Relaxed structures: Fm-3m K2O(110) on R-3m KPrO2(10-14)

3 cells of K2O(110) on 3 of KPrO2(10-14), with [1-1-2] along [20-2-1]; the film is strained by −0.2% and −3.3% in the plane and +1.4% along its normal. The learned potential PET-MAD placed the film on the substrate, for up to three pairs of terminations. DFT then relaxed up to 6 Å on each side of the interface, with the rest of the substrate held and the rest of the film rigid, and the same atoms of each slab alone.

The interface (75 K, 69 O and 21 Pr atoms), relaxed in r2SCAN+rVV10:
165
Lattice="0 7.5 0 -10.9412 0 0 0 0 50.4" pbc="T T F"
K -10.937 4.317 6.705
K -7.289 4.317 6.705
K -3.642 4.317 6.705
O -9.12 6.493 6.817
O -5.473 6.493 6.817
O -1.826 6.493 6.817
Pr -7.297 0.465 6.883
Pr -3.65 0.465 6.883
Pr -0.003 0.465 6.883
O -9.119 2.133 7.072
O -5.472 2.133 7.072
O -1.825 2.133 7.072
O -7.293 0.746 9.234
O -3.646 0.746 9.234
O 0.001 0.746 9.234
Pr -9.121 2.377 9.441
Pr -5.474 2.377 9.441
Pr -1.827 2.377 9.441
K -9.115 6.088 9.497
K -5.468 6.088 9.497
K -1.821 6.088 9.497
O -7.295 3.954 9.683
O -3.647 3.954 9.683
O 0 3.954 9.683
O -9.118 2.56 11.936
O -5.471 2.56 11.936
O -1.824 2.56 11.936
K -7.294 0.406 12.125
K -3.647 0.406 12.125
K 0 0.406 12.125
Pr -7.294 4.156 12.125
Pr -3.647 4.156 12.125
Pr 0 4.156 12.125
O -9.118 5.753 12.314
O -5.471 5.753 12.314
O -1.824 5.753 12.314
O -7.294 4.333 14.549
O -3.647 4.333 14.549
O 0 4.333 14.549
K -9.118 2.18 14.738
K -5.471 2.18 14.738
K -1.824 2.18 14.738
Pr -9.118 5.93 14.738
Pr -5.471 5.93 14.738
Pr -1.824 5.93 14.738
O -7.294 0.026 14.928
O -3.647 0.026 14.928
O 0 0.026 14.928
O -9.118 6.107 17.163
O -5.471 6.107 17.163
O -1.824 6.107 17.163
Pr -7.294 0.203 17.352
Pr -3.647 0.203 17.352
Pr 0 0.203 17.352
K -7.294 3.953 17.352
K -3.647 3.953 17.352
K 0 3.953 17.352
O -9.118 1.8 17.541
O -5.471 1.8 17.541
O -1.824 1.8 17.541
O -10.94 0.379 19.797
O -7.288 0.392 19.78
O -3.652 0.384 19.793
K -9.172 5.733 19.944
K -5.433 5.742 19.902
Pr -9.142 1.958 19.974
Pr -5.439 1.966 19.987
Pr -1.834 2.041 20.014
K -1.794 5.695 19.988
O -7.293 3.631 20.086
O -10.932 3.548 20.199
O -3.66 3.582 20.16
Pr -7.288 3.899 22.317
O -1.881 2.107 22.448
O -9.018 2.174 22.391
O -5.521 2.209 22.447
K -3.632 7.439 22.404
K 0.001 7.462 22.44
O -5.509 5.41 22.638
K -7.311 0.034 22.71
Pr -3.67 3.902 22.728
Pr -10.91 3.702 22.762
O -9.114 5.32 22.752
O -1.75 5.371 22.768
K -5.199 1.459 25.019
K -2.06 1.907 25.14
O -10.89 3.325 25.11
O -3.786 3.817 25.07
K -9.466 6.12 25.172
K -8.533 2.263 25.255
K -5.954 5.362 25.34
K -1.622 5.248 25.377
O -7.332 0.032 25.682
K -4.493 3.543 27.568
O -7.298 3.742 27.624
K -10.083 3.833 27.575
O -3.58 1.13 27.743
O -0.112 6.252 27.735
K -6.419 1.206 27.799
K -0.823 1.204 27.78
K -8.174 6.257 27.83
K -2.84 6.237 27.872
K -8.262 2.51 29.94
K -6.343 4.904 29.94
K -2.743 2.445 29.982
O -0.009 2.454 29.979
O -3.66 4.952 29.996
K -0.914 4.953 29.991
K -10.028 7.438 30.03
K -4.611 7.485 30.044
O -7.309 7.465 30.053
K -6.393 1.196 32.261
O -3.659 1.208 32.264
K -0.928 1.219 32.261
K -10.04 3.696 32.261
O -7.307 3.708 32.264
K -4.575 3.719 32.261
K -8.222 6.219 32.261
K -2.746 6.196 32.261
O -0.013 6.208 32.264
K -2.746 2.446 34.531
K -8.222 2.469 34.532
O -0.013 2.458 34.534
K -6.393 4.946 34.531
O -3.659 4.958 34.534
K -0.928 4.969 34.532
K -10.04 7.446 34.531
O -7.307 7.458 34.534
K -4.575 7.469 34.532
K -6.393 1.196 36.802
O -3.659 1.208 36.805
K -0.928 1.219 36.803
K -10.04 3.696 36.802
O -7.307 3.708 36.805
K -4.575 3.719 36.803
K -8.222 6.219 36.803
K -2.746 6.196 36.802
O -0.013 6.208 36.805
K -2.746 2.446 39.073
K -8.222 2.469 39.073
O -0.013 2.458 39.076
K -6.393 4.946 39.073
O -3.659 4.958 39.076
K -0.928 4.969 39.073
K -10.04 7.446 39.073
O -7.307 7.458 39.076
K -4.575 7.469 39.073
K -6.387 1.204 41.315
K -0.936 1.208 41.314
K -10.034 3.704 41.315
K -4.583 3.708 41.314
K -8.23 6.208 41.314
K -2.74 6.204 41.315
O -3.664 1.206 41.448
O -7.311 3.706 41.448
O -0.017 6.206 41.448
O -0.015 2.454 43.403
O -3.662 4.954 43.403
O -7.309 7.454 43.403
K -8.267 2.414 43.674
K -2.692 2.498 43.677
K -0.973 4.914 43.674
K -6.339 4.998 43.677
K -4.62 7.414 43.674
K -9.986 7.498 43.677

The strained slab of Fm-3m K2O(110) alone (54 K and 27 O atoms), relaxed in r2SCAN+rVV10:
81
Lattice="0 7.5 0 -10.9412 0 0 0 0 32" pbc="T T F"
K -9.981 0.009 6.867
K -8.289 2.439 6.873
K -2.68 2.508 6.886
K -0.996 4.945 6.877
K -6.328 5 6.877
K -4.651 7.445 6.864
O -0.016 2.472 7.156
O -3.665 4.977 7.155
O -7.314 7.47 7.154
O -3.672 1.229 9.103
O -7.314 3.727 9.102
O -0.024 6.23 9.101
K -6.384 1.23 9.238
K -0.934 1.227 9.237
K -10.034 3.733 9.231
K -4.581 3.738 9.242
K -8.232 6.227 9.229
K -2.748 6.239 9.233
K -8.232 2.491 11.452
K -2.75 2.465 11.455
O -0.018 2.476 11.502
K -6.401 4.965 11.457
O -3.664 4.98 11.508
K -0.933 4.987 11.451
K -10.042 7.464 11.455
O -7.314 7.475 11.511
K -4.581 7.488 11.457
K -6.399 1.217 13.72
O -3.666 1.228 13.723
K -0.934 1.24 13.72
K -10.046 3.717 13.72
O -7.313 3.728 13.723
K -4.581 3.74 13.72
K -8.228 6.24 13.72
K -2.752 6.217 13.72
O -0.019 6.228 13.723
K -8.228 2.49 15.991
K -2.752 2.467 15.991
O -0.019 2.478 15.994
K -6.399 4.967 15.991
O -3.666 4.978 15.994
K -0.934 4.99 15.991
K -10.046 7.467 15.991
O -7.313 7.478 15.994
K -4.581 7.49 15.991
K -6.399 1.217 18.261
O -3.666 1.228 18.264
K -0.934 1.24 18.262
K -10.046 3.717 18.261
O -7.313 3.728 18.264
K -4.581 3.74 18.262
K -8.228 6.24 18.262
K -2.752 6.217 18.261
O -0.019 6.228 18.264
K -8.228 2.49 20.532
K -2.752 2.467 20.532
O -0.019 2.478 20.535
K -6.399 4.967 20.532
O -3.666 4.978 20.535
K -0.934 4.99 20.532
K -10.046 7.467 20.532
O -7.313 7.478 20.535
K -4.581 7.49 20.532
K -6.393 1.224 22.774
K -0.942 1.229 22.773
K -10.04 3.724 22.774
K -4.589 3.729 22.773
K -8.236 6.229 22.773
K -2.746 6.224 22.774
O -3.671 1.226 22.907
O -7.318 3.727 22.907
O -0.024 6.226 22.907
O -0.021 2.474 24.862
O -3.668 4.974 24.862
O -7.315 7.474 24.862
K -9.993 0.019 25.136
K -8.273 2.435 25.133
K -2.699 2.519 25.136
K -0.979 4.935 25.133
K -6.346 5.019 25.136
K -4.626 7.435 25.133
